Relaxed structures: amorphous Hf50Al39Si11 oxynitride with 13% N

A learned potential made each cell by melting and quenching, and DFT then relaxed it at 0 K.

A cell of the glass, with its volume free (Al14Hf18N8O53Si4), relaxed in r2SCAN+rVV10:
97
Lattice="10.612 0 0 0 10.612 0 0 0 10.612" pbc="T T T"
O 4.928 4.079 0.014
Hf 6.316 5.597 0.146
Hf 3.474 1.284 0.213
O 8.099 4.482 0.272
O 2.715 5.756 0.264
O 7.324 7.403 0.327
O 2.321 3.012 0.382
O 2.352 8.45 0.417
Hf 5.684 8.651 0.414
Al 9.039 7.622 0.546
O 4.584 10.329 0.745
Al 3.432 4.302 0.928
O 10.446 3.681 0.976
Al 2.857 7.083 1.433
O 9.64 9.032 1.423
Hf 1.015 9.592 1.576
O 8.007 2.12 1.709
N 4.711 7.349 1.735
O 9.423 6.398 1.796
O 6.812 9.829 1.768
N 0.057 0.82 1.868
Hf 8.666 0.187 2.114
O 6.677 5.218 2.129
O 3.948 1.749 2.237
Al 0.365 2.553 2.296
Hf 8.66 4.477 2.301
O 1.232 7.256 2.324
O 3.271 4.554 2.614
Hf 5.217 0.227 2.722
Si 10.481 6.762 3.064
O 9.687 3.043 3.39
Al 5.189 7.727 3.491
N 1.645 9.806 3.466
O 1.484 2.168 3.644
Al 6.016 4.865 3.693
O 10.39 5.301 3.761
N 4.379 9.39 3.808
Al 0.503 0.551 3.906
Hf 3.286 3.072 3.92
O 9.263 0.2 3.998
O 5.321 3.297 3.976
O 9.709 7.735 4.105
O 7.652 4.345 4.186
N 6.465 0.61 4.33
O 5.076 6.166 4.411
O 6.748 8.285 4.373
Si 2.815 9.128 4.48
O 2.729 7.507 4.645
Hf 9.56 4.003 5.212
Si 6.476 9.739 5.154
Hf 6.543 2.427 5.376
O 2.852 4.525 5.377
Al 3.548 6.172 5.431
O 0.26 0.501 5.715
O 8.515 2.27 5.722
Hf 8.567 7.659 5.73
Al 9.091 0.552 5.812
O 3.642 2.068 5.782
O 7.936 9.706 6.033
O 2.692 9.891 5.982
O 0.419 3.49 6.337
O 8.658 5.597 6.255
O 5.373 9.604 6.387
O 6.221 4.105 6.59
Al 1.335 10.541 6.916
Hf 2.232 3.29 6.993
O 6.876 7.233 7.006
O 10.056 7.911 6.965
N 3.881 6.725 7.123
Hf 4.123 0.577 7.181
N 6.04 1.493 7.182
Al 7.127 5.497 7.173
O 9.064 0.595 7.673
O 2.129 1.335 7.658
Hf 5.169 8.065 7.809
O 3.789 4.143 8.071
Hf 5.57 3.282 8.436
Si 0.12 8.097 8.41
Hf 7.263 0.455 8.537
O 3.692 9.542 8.483
N 0.653 9.759 8.495
O 1.446 4.486 8.712
O 1.63 7.471 8.659
O 6.717 5.034 8.819
Hf 3.021 5.937 8.799
Al 10.177 0.539 9.072
O 4.347 1.627 9.073
O 6.346 9.42 9.143
O 10.471 2.254 9.441
Al 2.252 9.246 9.446
O 7.056 2.258 9.472
O 4.91 7.056 9.628
O 9.788 7.62 9.611
Al 0.897 3.537 10.078
O 8.756 0.429 10.197
O 1.925 0.151 10.55
Hf 8.69 2.574 10.547

A cell of the glass, with its volume free (Al14Hf18N8O53Si4), relaxed in r2SCAN+rVV10:
97
Lattice="10.2473 0 0 0 10.2473 0 0 0 10.2473" pbc="T T T"
O 9.895 8.084 0.133
O 3.652 1.799 0.256
Hf 6.949 6.003 0.472
O 4.932 6.475 0.496
O 2.491 6.543 0.711
O 2.14 9.431 0.733
O 5.348 3.703 0.787
O 2.454 3.968 0.919
O 7.967 0.241 1.023
Si 5.118 2.09 0.956
Hf 3.741 8.16 1.106
O 8.809 2.761 1.256
O 8.461 5.075 1.356
N 0.949 1.701 1.589
Al 1.1 5.588 1.553
Si 9.505 8.031 1.705
Al 9.354 1.09 1.844
O 7.906 7.56 1.789
Hf 4.223 5.007 1.859
O 5.524 8.519 2.16
N 5.543 1.465 2.429
O 0.225 6.878 2.421
Si 8.819 3.945 2.452
O 6.047 5.691 2.54
N 9.943 9.485 2.498
Hf 1.674 0.019 2.597
Hf 6.694 10.087 2.617
N 0.161 4.3 2.85
Hf 1.922 3.218 2.968
O 2.4 5.408 2.962
O 2.965 8.655 3.047
Al 6.709 7.296 3.314
O 2.894 1.484 3.416
O 8.47 1.16 3.499
O 4.378 3.801 3.49
O 7.823 3.694 3.707
O 7.502 8.869 4.078
Hf 4.748 1.799 4.336
Hf 0.759 5.883 4.257
O 7.658 6.216 4.371
O 0.896 0.46 4.483
O 5.175 6.921 4.488
Hf 9.397 9.626 4.599
Hf 6.029 4.845 4.668
N 5.221 10.027 4.706
Hf 3.907 8.415 4.806
Al 7.929 2.297 4.892
O 10.067 7.697 4.894
O 1.517 3.892 5.052
N 6.216 2.752 5.519
O 2.29 6.877 5.46
O 8.122 0.659 5.854
Al 1.98 0.849 5.859
O 3.386 1.944 5.937
O 9.806 5.399 5.851
Al 8.249 6.364 6.022
O 4.239 4.746 6.099
O 2.645 9.477 6.158
Hf 6.51 9.758 6.308
O 8.836 2.959 6.464
O 7.002 5.176 6.547
O 7.253 7.898 6.533
O 10.132 9.535 6.629
O 0.84 1.774 6.79
Hf 0.539 3.812 6.799
Al 3.373 6.127 6.763
Hf 0.718 7.705 6.784
Al 3.822 3.275 6.984
O 4.274 7.734 7.039
O 1.535 5.692 7.503
Hf 9.39 0.984 7.624
Hf 6.992 3.443 7.578
O 9.199 7.092 7.646
O 5.081 10.235 7.618
Al 3.387 9.257 7.861
O 5.098 2.779 8.104
Si 7.878 7.996 8.133
O 2.47 3.422 8.207
N 7.944 9.657 8.312
O 1.775 8.354 8.39
O 2.83 0.655 8.508
O 3.923 5.802 8.505
O 7.855 1.915 8.662
Al 4.51 1.212 8.814
Al 4.997 7.195 8.802
O 0.032 3.059 8.932
N 6.789 7.212 9.107
O 0.272 0.429 9.32
O 7.697 4.537 9.256
Hf 2.214 5.149 9.347
O 4.183 8.643 9.464
Al 7.408 0.499 9.639
Al 0.916 9.078 9.748
Hf 1.667 1.891 9.798
O 5.811 1.063 10.056
Al 9.201 4.003 10.085
O 0.341 5.212 10.222

A cell of the glass, with its volume free (Al14Hf18N8O53Si4), relaxed in r2SCAN+rVV10:
97
Lattice="10.595 0 0 0 10.595 0 0 0 10.595" pbc="T T T"
O 10.546 0.464 0.016
Al 5.382 1.619 0.119
O 8.28 9.839 0.09
Hf 1.89 0.966 0.429
O 4.657 3.226 0.533
O 10.592 8.438 0.875
Al 10.098 6.697 1.024
Hf 2.134 8.045 0.979
O 8.277 4.398 1.186
O 1.277 6.127 1.225
Si 9.076 8.986 1.284
O 8.396 7.501 1.373
O 2.346 9.93 1.63
Al 4.311 5.996 1.677
O 5.76 1.3 1.887
O 8.499 1.832 1.901
O 2.65 1.812 2.165
O 3.709 7.583 2.173
O 5.895 6.262 2.262
Si 8.901 3.373 2.396
O 10.52 3.526 2.414
Hf 4.305 2.691 2.453
O 3.426 4.671 2.459
Al 0.77 5.069 2.645
O 9.202 9.911 2.597
O 9.87 6.048 2.691
O 6.437 9.24 2.684
Hf 7.794 5.925 2.794
Hf 7.322 0.299 3.038
Al 2.535 9.86 3.412
N 7.887 3.958 3.629
O 1.329 8.582 3.619
Hf 5.344 7.937 3.743
O 1.618 5.524 4.124
O 4.816 3.545 4.201
O 4.118 9.662 4.181
Al 3.349 4.91 4.345
O 7.178 6.965 4.33
O 1.667 0.363 4.457
O 4.356 6.381 4.748
Hf 10.546 9.624 4.653
N 6.636 1.161 4.79
O 8.382 9.82 4.926
Hf 6.645 3.141 5.021
O 9.904 7.663 5.135
Al 0.424 6.232 5.288
O 9.972 4.836 5.391
O 10.146 1 5.547
O 5.969 8.699 5.69
Hf 8.04 8.032 5.882
Hf 5 10.489 5.921
O 3.625 1.686 6.153
N 3.269 4.47 6.154
Hf 8.378 0.763 6.376
Hf 1.604 0.928 6.419
Al 4.219 5.966 6.481
Si 9.051 4.47 6.627
N 8.121 3.019 6.691
O 8.09 5.917 6.837
N 0.694 9.667 6.762
Si 3.957 3.146 6.859
O 5.63 3.152 6.911
O 1.074 6.626 6.898
O 3.434 10.024 7.234
O 6.444 0.303 7.291
O 3.737 7.41 7.308
O 0.982 2.318 7.615
N 8.554 9.062 7.591
Hf 1.995 8.317 7.662
O 5.383 5.758 7.795
O 9.985 4.627 7.98
Al 6.883 2.883 8.195
Al 7.04 5.969 8.247
O 8.971 0.782 8.439
O 3.76 3.111 8.481
Al 0.277 6.143 8.542
Hf 10.351 9.85 8.666
Al 0.587 3.42 8.877
O 0.363 7.917 8.9
Hf 7.135 9.753 8.869
O 7.336 4.445 9.078
O 1.572 5.018 9.084
Hf 4.717 7.355 9.116
O 6.818 7.476 9.115
Al 3.558 10.083 9.107
O 1.767 10.497 9.069
O 5.2 9.362 9.153
N 6.828 1.639 9.632
N 2.944 8.309 9.709
O 9.712 3.081 9.923
Hf 3.169 4.139 9.971
O 9.714 5.983 10.043
Al 8.756 4.534 10.106
O 3.87 0.789 10.265
O 1.681 2.843 10.32
Hf 8.776 1.412 10.456
O 4.175 5.898 10.513

A cell of the glass, with its volume free (Al14Hf18N8O53Si4), relaxed in r2SCAN+rVV10:
97
Lattice="10.2982 0 0 0 10.2982 0 0 0 10.2982" pbc="T T T"
O 7.236 4.551 0.222
O 4.508 10.253 0.22
O 5.003 7.915 0.258
O 9.598 0.149 0.369
N 3.724 2.845 0.499
O 4.736 5.152 0.589
O 10.257 8.218 0.582
O 1.001 2.482 0.68
Al 3.336 8.481 0.661
O 7.025 9.712 0.846
O 2.436 6.86 0.949
O 1.829 10.056 1.004
O 7.739 7.045 1.245
Hf 5.589 3.353 1.284
O 10.041 5.457 1.44
Hf 9.554 1.935 1.571
Hf 8.684 8.98 1.681
Al 2.372 2.92 1.767
Hf 8.194 5.235 2.02
Hf 5.507 9.938 2.214
O 7.89 2.815 2.345
Al 2.519 6.062 2.488
N 3.656 8.869 2.47
O 5.601 1.693 2.635
O 9.663 0.287 2.703
O 2.025 4.404 2.676
O 6.246 4.921 2.749
Al 2.392 10.14 2.674
O 2.823 1.548 2.908
O 0.309 2.662 3.281
O 6.126 8.156 3.286
O 4.041 6.226 3.427
O 7.243 0.027 3.466
O 4.317 3.612 3.628
O 1.294 6.65 3.6
O 8.943 8.207 3.676
Al 7.335 1.788 3.819
Al 4.463 7.94 3.829
Al 4.31 1.831 3.941
Si 5.065 5.002 3.866
O 8.738 5.026 3.954
O 1.301 9.81 4.004
Al 0.201 1.026 4.15
Hf 0.507 4.656 4.176
O 4.664 0.023 4.358
Al 7.374 8.807 4.36
Hf 0.395 8.096 4.73
O 8.853 1.545 4.826
O 6.541 2.7 5.176
O 5.692 5.401 5.319
O 4.469 7.953 5.567
O 4.069 1.912 5.708
O 1.853 4.378 5.74
O 0.047 6.394 5.719
Hf 7.687 4.478 5.779
N 0.853 1.419 5.92
O 7.101 8.523 6.031
N 9.617 3.834 6.123
Si 9.592 2.138 6.207
O 9.921 9.187 6.282
Hf 4.201 9.996 6.385
O 2.149 8.797 6.549
Hf 2.458 2.681 6.689
O 7.774 6.179 6.736
Al 5.632 2.423 6.856
Hf 5.756 6.962 6.893
Al 1.084 10.187 7
Hf 0.486 5.259 7.263
O 8.832 1.518 7.432
Hf 8.58 8.095 7.51
O 6.949 3.543 7.567
O 2.78 0.719 7.698
N 5.523 0.656 7.696
N 4.108 3.205 7.934
O 4.422 8.484 7.942
Al 2.724 7.854 7.951
O 1.204 3.187 8.215
O 2.29 6.121 8.166
O 10.164 7.133 8.333
O 5.033 5.803 8.399
N 6.873 7.6 8.616
O 8.084 9.733 8.668
O 0.468 10.247 8.688
Al 9.156 0.819 8.98
O 9.898 4.86 9.099
Hf 4.165 1.548 9.239
Al 7.528 3.263 9.237
Hf 6.096 9.428 9.203
Hf 3.564 4.647 9.316
O 2.101 8.53 9.484
Si 0.414 3.458 9.667
N 9.15 2.556 9.815
O 6.184 2.268 9.951
Hf 6.199 6.426 10.118
O 1.691 4.584 10.192
Hf 0.669 6.387 10.16
Si 0.782 9.532 10.172

A cell of the glass, with its volume free (Al14Hf18N8O53Si4), relaxed in r2SCAN+rVV10:
97
Lattice="10.5637 0 0 0 10.5637 0 0 0 10.5637" pbc="T T T"
Hf 1.139 4.584 0.077
O 6.54 0.576 0.403
O 9.488 0.994 0.513
O 9.104 8.764 1.117
O 3.727 9.61 1.102
O 2.757 4.513 1.182
Al 9.232 2.558 1.346
Al 3.038 0.649 1.418
Hf 0.476 7.808 1.381
O 5.273 4.725 1.5
O 7.907 5.361 1.455
O 6.324 8.719 1.633
Al 9.531 10.341 1.788
O 7.494 2.531 1.971
O 3.759 2.198 2.062
Hf 7.792 7.333 2.066
Al 6.818 0.855 2.15
Al 3.926 3.997 2.394
Al 4.823 9.168 2.371
O 1.967 7.094 2.504
O 0.462 9.646 2.487
O 10.426 2.458 2.598
O 9.773 6.65 2.629
Hf 6.896 4.372 2.824
O 8.202 0.123 2.924
O 5.353 0.254 3.031
O 2.574 0.431 3.153
O 6.521 6.302 3.325
O 4.335 7.831 3.446
Al 4.098 1.383 3.683
O 5.261 3.437 3.677
O 3.49 5.219 3.724
Si 3.053 6.812 3.652
O 8.764 4.438 3.763
Si 9.853 5.614 3.879
Al 1.109 10.399 3.986
O 7.738 8.434 4.123
O 0.586 4.7 4.391
O 10.092 0.447 4.543
Hf 10.202 2.579 4.525
Al 8.446 10.04 4.742
Hf 6.156 7.424 5.012
O 10.038 6.718 5.063
O 2.374 7.179 5.153
N 4.046 1.885 5.41
O 8.477 2.493 5.422
Hf 4.312 3.944 5.433
O 1.996 10.026 5.487
O 1.324 2.115 5.572
Al 1.135 5.868 5.724
O 7.475 5.946 5.728
O 7.06 0.155 5.779
O 4.698 8.753 5.824
O 4.965 5.961 6.043
Al 2.743 0.957 6.324
Al 2.965 8.785 6.269
O 9.206 9.223 6.294
N 2.527 4.677 6.397
Hf 7.032 2.028 6.597
O 5.966 3.753 6.688
Hf 8.868 7.072 6.715
Al 1.518 3.261 6.922
O 6.917 8.031 6.857
Al 6.467 5.44 7.193
O 0.247 6.197 7.244
Hf 5.784 9.715 7.293
O 3.521 10.253 7.489
O 10.535 3.352 7.647
Hf 3.482 6.117 7.608
O 2.488 2.022 7.79
N 2.57 7.922 7.86
Si 9.284 9.684 7.878
O 5.745 1.12 7.98
O 8.025 5.725 8.108
O 10.278 0.314 8.241
O 7.995 2.241 8.391
O 9.708 8.211 8.467
O 7.782 9.922 8.534
O 5.214 5.733 8.553
Hf 0.876 7.162 8.909
Hf 9.932 2.165 9.069
N 5.232 8.913 9.178
N 2.466 5.47 9.287
Si 2.823 2.105 9.381
Hf 3.275 9.323 9.391
Hf 6.267 2.113 9.641
N 4.285 2.823 9.721
O 1.397 2.682 9.922
O 6.635 4.063 9.931
Hf 8.379 5.31 10.066
O 2.754 0.666 10.171
Hf 4.503 4.753 10.215
Hf 6.909 9.079 10.215
O 1.56 8.521 10.351
N 9.611 3.67 10.521
N 10.488 6.284 10.533
O 7.481 7.195 10.485

A cell of the glass, with its volume free (Al14Hf18N8O53Si4), relaxed in r2SCAN+rVV10:
97
Lattice="10.5304 0 0 0 10.5304 0 0 0 10.5304" pbc="T T T"
Hf 6.206 5.724 0.041
O 4.923 1.628 0.244
O 0.398 2.359 0.241
Hf 0.396 8.844 0.322
O 4.486 9.423 0.268
Al 6.722 1.411 0.589
O 9.345 4.719 0.581
O 2.142 9.765 0.665
O 6.79 10.166 0.723
O 6.726 7.625 0.834
O 10.099 7.088 1.239
O 8.396 1.996 1.275
O 4.621 5.675 1.325
O 1.474 4.728 1.503
Hf 8.221 9.259 1.839
O 7.083 5.442 1.909
Al 4.509 1.857 1.961
O 3.168 2.975 2.038
Hf 3.649 9.211 2.028
Hf 1.084 2.751 2.134
O 10.232 9.653 2.101
O 6.196 1.96 2.335
Hf 8.996 5.784 2.336
Hf 3.242 5.044 2.483
O 2.563 7.019 2.599
Al 6.371 6.98 2.629
O 3.912 0.466 2.832
O 8.059 7.568 2.984
O 9.884 3.43 3.066
O 5.141 8.238 3.062
Hf 8.036 2.092 3.279
O 1.191 1.199 3.387
N 8.061 10.474 3.48
O 2.309 9.286 3.609
Si 1.958 7.737 3.916
O 7.223 3.768 4.058
O 1.777 4.035 4.122
O 4.451 4.319 4.098
O 0.406 7.948 4.124
Hf 10.302 10.179 4.064
O 9.739 5.781 4.188
O 6.051 6.249 4.287
Al 0.008 4.247 4.582
Hf 2.699 0.506 4.686
Si 6.015 4.645 4.654
O 9.393 1.396 4.934
O 2.936 7.178 5.105
Al 3.203 3.645 5.277
Al 9.717 7.282 5.314
Hf 5.062 7.983 5.256
O 9.244 9.029 5.363
Al 7.84 10.136 5.414
N 3.765 1.948 5.596
O 4.135 9.815 5.582
O 1.088 10.498 5.856
O 6.671 8.917 5.967
O 6.999 1.107 6.079
N 9.95 3.897 6.213
O 6.036 4.312 6.225
Al 2.247 6.228 6.476
O 8.361 6.765 6.494
Hf 5.069 0.809 6.635
O 2.953 4.692 6.582
N 0.462 6.627 6.553
Hf 9.112 2.176 6.789
N 5.28 6.957 6.954
O 9.052 10.462 7.43
Hf 9.442 5.395 7.542
Al 6.997 7.496 7.457
Al 0.357 10.527 7.536
N 2.751 7.146 8.026
N 0.128 1.748 8.149
O 5.229 2.267 8.112
O 8.284 3.588 8.129
Hf 6.232 4.004 8.13
Al 0.884 7.584 8.068
Si 4.33 6.553 8.259
O 3.955 0.034 8.386
O 7.249 6.011 8.698
O 6.985 8.939 8.695
N 1.039 9.296 8.701
O 4.731 5.094 8.986
O 10.153 6.76 9.027
Al 8.225 10.221 8.983
O 0.43 4.227 9.065
Si 1.036 2.666 9.202
Al 4.064 1.607 9.268
O 2.605 2.496 9.334
Hf 3.049 8.911 9.37
O 7.673 1.319 9.484
O 4.868 7.494 9.526
Hf 8.855 3.008 10.12
O 6.842 3.787 10.228
Al 6.039 8.81 10.236
O 9.114 9.514 10.33
O 1.826 7.343 10.448
Hf 0.578 5.753 10.529
